Relaxed structures from a DFT study of Ti(CH3C(CH2)CH3)(N(CH3)2)2Cl adsorbed on Al-terminated Al3Ti(110)

They can include metastable forms and reference structures, such as a clean host or a free molecule. Learned potentials proposed many of the starting structures, and made any amorphous part.

A slab (Al88C8ClH20N2Ti25), relaxed in rev-vdW-DF2 with the first 64 atoms held:
144
Lattice="13.8447 0 0 -3.1364 13.4847 0 0 0 25" pbc="T T F"
Al 2.4 0.843 6
Al 9.322 0.843 6
Al 0.277 2.528 6
Al 7.2 2.528 6
Al 5.077 4.214 6
Al 11.999 4.214 6
Al 2.954 5.9 6
Al 9.877 5.9 6
Al 0.832 7.585 6
Al 7.754 7.585 6
Al -1.291 9.271 6
Al 5.631 9.271 6
Al 3.509 10.956 6
Al 10.431 10.956 6
Al 1.386 12.642 6
Al 8.309 12.642 6
Al 0 0 7.355
Ti 6.922 0 7.355
Al 4.8 1.686 7.355
Ti 11.722 1.686 7.355
Ti 2.677 3.371 7.355
Al 9.599 3.371 7.355
Al 0.554 5.057 7.355
Ti 7.477 5.057 7.355
Ti -1.568 6.742 7.355
Al 5.354 6.742 7.355
Ti 3.232 8.428 7.355
Al 10.154 8.428 7.355
Al 1.109 10.114 7.355
Ti 8.031 10.114 7.355
Ti -1.014 11.799 7.355
Al 5.909 11.799 7.355
Al 2.4 0.843 8.71
Al 9.322 0.843 8.71
Al 0.277 2.528 8.71
Al 7.2 2.528 8.71
Al 5.077 4.214 8.71
Al 11.999 4.214 8.71
Al 2.954 5.9 8.71
Al 9.877 5.9 8.71
Al 0.832 7.585 8.71
Al 7.754 7.585 8.71
Al -1.291 9.271 8.71
Al 5.631 9.271 8.71
Al 3.509 10.956 8.71
Al 10.431 10.956 8.71
Al 1.386 12.642 8.71
Al 8.309 12.642 8.71
Ti 0 0 10.066
Al 6.922 0 10.066
Ti 4.8 1.686 10.066
Al 11.722 1.686 10.066
Al 2.677 3.371 10.066
Ti 9.599 3.371 10.066
Ti 0.554 5.057 10.066
Al 7.477 5.057 10.066
Al -1.568 6.742 10.066
Ti 5.354 6.742 10.066
Al 3.232 8.428 10.066
Ti 10.154 8.428 10.066
Ti 1.109 10.114 10.066
Al 8.031 10.114 10.066
Al -1.014 11.799 10.066
Ti 5.909 11.799 10.066
Al 2.394 0.849 11.381
Al 9.312 0.824 11.385
Al 0.269 2.53 11.407
Al 7.199 2.529 11.436
Al 5.071 4.218 11.377
Al 11.994 4.213 11.409
Al 2.951 5.906 11.413
Al 9.875 5.896 11.416
Al 0.836 7.594 11.415
Al 7.76 7.578 11.414
Al -1.281 9.274 11.414
Al 5.642 9.265 11.364
Al 3.513 10.955 11.426
Al 10.439 10.951 11.397
Al 1.386 12.652 11.401
Al 8.307 12.638 11.454
Ti 11.704 1.693 12.745
Ti 2.658 3.389 12.765
Ti 7.457 5.042 12.775
Ti -1.563 6.749 12.778
Ti 3.259 8.442 12.77
Ti 8.058 10.092 12.761
Ti -0.994 11.832 12.788
Ti 3.776 13.472 12.804
Al 4.793 1.728 12.914
Al 5.358 6.735 12.94
Al 5.938 11.771 12.889
Al 9.558 3.334 13.012
Al 0.549 5.078 12.968
Al 10.171 8.416 12.968
Al 1.156 10.173 13.011
Al 10.674 13.479 12.976
Al 2.356 0.888 14.005
Al 0.246 2.552 14.049
Al 11.987 4.222 14.046
Al 5.039 4.258 13.998
Al 5.696 9.22 13.97
Al 10.468 10.937 14.036
Al 9.295 0.803 14.068
Al 2.943 5.932 14.061
Al 9.87 5.881 14.062
Al 0.849 7.613 14.06
Al 7.78 7.556 14.058
Al -1.269 9.283 14.06
Al 1.395 12.751 14.116
Al 7.142 2.539 14.209
Al 3.56 10.901 14.193
Al 8.354 12.614 14.229
Ti 3.977 13.433 15.587
H 5.726 12.302 15.823
H 11.357 1.723 16.04
C 6.159 13.309 16.02
N 7.166 2.159 16.143
N 3.656 11.162 16.134
H 9.292 2.412 16.242
H 1.513 10.948 16.215
C 7.677 13.074 16.156
H 5.71 10.576 16.342
Cl 4.826 0.038 16.412
H 5.075 2.565 16.373
C 11.508 0.844 16.688
H 7.663 10.932 16.71
H 12.597 0.688 16.765
C 8.385 2.699 16.789
H 8.347 3.804 16.812
H 2.438 9.551 16.794
C 2.413 10.656 16.77
C 6.029 2.763 16.876
H 6.168 3.858 16.945
C 4.75 10.494 16.868
H 8.863 0.186 16.997
H 4.538 9.415 16.983
C 7.992 11.906 17.101
H 9.081 11.834 17.258
H 11.135 1.097 17.702
H 8.475 2.341 17.831
H 2.314 11.027 17.804
H 5.963 2.361 17.903
H 4.877 10.925 17.879
H 7.521 12.057 18.094

A slab (Al88C8ClH20N2Ti25), relaxed in rev-vdW-DF2 with the first 64 atoms held:
144
Lattice="13.8447 0 0 -3.1364 13.4847 0 0 0 25" pbc="T T F"
Al 2.4 0.843 6
Al 9.322 0.843 6
Al 0.277 2.528 6
Al 7.2 2.528 6
Al 5.077 4.214 6
Al 11.999 4.214 6
Al 2.954 5.9 6
Al 9.877 5.9 6
Al 0.832 7.585 6
Al 7.754 7.585 6
Al -1.291 9.271 6
Al 5.631 9.271 6
Al 3.509 10.956 6
Al 10.431 10.956 6
Al 1.386 12.642 6
Al 8.309 12.642 6
Al 0 0 7.355
Ti 6.922 0 7.355
Al 4.8 1.686 7.355
Ti 11.722 1.686 7.355
Ti 2.677 3.371 7.355
Al 9.599 3.371 7.355
Al 0.554 5.057 7.355
Ti 7.477 5.057 7.355
Ti -1.568 6.742 7.355
Al 5.354 6.742 7.355
Ti 3.232 8.428 7.355
Al 10.154 8.428 7.355
Al 1.109 10.114 7.355
Ti 8.031 10.114 7.355
Ti -1.014 11.799 7.355
Al 5.909 11.799 7.355
Al 2.4 0.843 8.71
Al 9.322 0.843 8.71
Al 0.277 2.528 8.71
Al 7.2 2.528 8.71
Al 5.077 4.214 8.71
Al 11.999 4.214 8.71
Al 2.954 5.9 8.71
Al 9.877 5.9 8.71
Al 0.832 7.585 8.71
Al 7.754 7.585 8.71
Al -1.291 9.271 8.71
Al 5.631 9.271 8.71
Al 3.509 10.956 8.71
Al 10.431 10.956 8.71
Al 1.386 12.642 8.71
Al 8.309 12.642 8.71
Ti 0 0 10.066
Al 6.922 0 10.066
Ti 4.8 1.686 10.066
Al 11.722 1.686 10.066
Al 2.677 3.371 10.066
Ti 9.599 3.371 10.066
Ti 0.554 5.057 10.066
Al 7.477 5.057 10.066
Al -1.568 6.742 10.066
Ti 5.354 6.742 10.066
Al 3.232 8.428 10.066
Ti 10.154 8.428 10.066
Ti 1.109 10.114 10.066
Al 8.031 10.114 10.066
Al -1.014 11.799 10.066
Ti 5.909 11.799 10.066
Al 2.39 0.841 11.44
Al 9.331 0.837 11.353
Al 0.268 2.537 11.371
Al 7.216 2.538 11.428
Al 5.07 4.228 11.409
Al 11.993 4.219 11.415
Al 2.939 5.906 11.38
Al 9.871 5.903 11.411
Al 0.824 7.588 11.415
Al 7.759 7.578 11.414
Al -1.292 9.275 11.409
Al 5.636 9.258 11.404
Al 10.436 10.953 11.416
Al 1.396 12.63 11.383
Al 8.31 12.634 11.416
Al 3.512 10.951 11.461
Ti 6.954 0.032 12.726
Ti 2.646 3.384 12.742
Ti 11.726 1.68 12.767
Ti 7.465 5.047 12.761
Ti 12.268 6.746 12.787
Ti 3.238 8.407 12.76
Ti 8.034 10.104 12.784
Ti -0.998 11.805 12.761
Al 4.802 1.706 12.87
Al 1.134 10.126 12.933
Al 9.599 3.37 12.955
Al 0.541 5.072 12.957
Al 5.352 6.718 12.989
Al 10.151 8.426 12.977
Al 5.865 11.75 12.991
Al -3.125 13.482 12.985
Al 9.359 0.789 13.949
Al 0.254 2.557 13.983
Al 2.923 5.913 14.002
Al 5.642 9.233 14.046
Al 5.026 4.172 14.136
Al 11.996 4.226 14.066
Al 9.855 5.889 14.061
Al 0.834 7.601 14.061
Al 7.752 7.561 14.06
Al -1.285 9.278 14.051
Al 10.456 10.959 14.068
Al 8.317 12.615 14.057
Al 1.373 12.671 14.055
Al 2.394 0.861 14.223
Al 7.242 2.538 14.204
Al 3.496 10.858 14.215
Ti 4.936 1.485 15.553
H 6.443 0.054 15.723
C 2.406 12.93 16.002
N 2.751 0.968 16.143
N 7.148 2.358 16.135
H 0.932 10.514 16.102
C 2.915 11.485 16.129
H 8.138 0.47 16.299
H 1.925 2.93 16.345
H 6.866 4.48 16.281
H -0.164 12.334 16.289
Cl 4.385 3.7 16.457
H 5.037 11.925 16.584
C 1.849 10.555 16.712
C 7.328 3.652 16.831
H 2.235 9.526 16.784
C 8.005 1.405 16.859
C 1.947 1.971 16.875
H 8.408 3.875 16.909
C -0.581 13.173 16.857
H 0.908 1.606 16.986
H 9.012 1.833 17.023
C 4.169 11.405 17.017
H -1.66 12.974 16.993
H 2.032 13.306 17.005
H 4.461 10.353 17.165
H 1.561 10.876 17.734
H 7.583 1.152 17.85
H 2.354 2.148 17.887
H 6.904 3.626 17.85
H -0.114 13.195 17.86
H 3.973 11.842 18.017
